Relaxed crystal structures

Ti5RhSb3 (P63/mcm), relaxed in PBEsol:
{"group": "P6_3/mcm", "cell": {"a": 8.154, "c": 5.456}, "sites": [["Ti", "4d", "1/3", "2/3", 0], ["Ti", "6g", 0.2665, 0, 0.25], ["Sb", "6g", 0.6129, 0, 0.25], ["Rh", "2b", 0, 0, 0]]}

Hf2Ti3RhSb3 (P63/mcm), relaxed in PBEsol:
{"group": "P6_3/mcm", "cell": {"a": 8.284, "c": 5.608}, "sites": [["Hf", "4d", "1/3", "2/3", 0], ["Ti", "6g", 0.2665, 0, 0.25], ["Sb", "6g", 0.6193, 0, 0.25], ["Rh", "2b", 0, 0, 0]]}

Zr5CoSb3 (P63/mcm), relaxed in PBEsol:
{"group": "P6_3/mcm", "cell": {"a": 8.538, "c": 5.711}, "sites": [["Zr", "4d", "1/3", "2/3", 0], ["Zr", "6g", 0.2503, 0, 0.25], ["Sb", "6g", 0.6083, 0, 0.25], ["Co", "2b", 0, 0, 0]]}
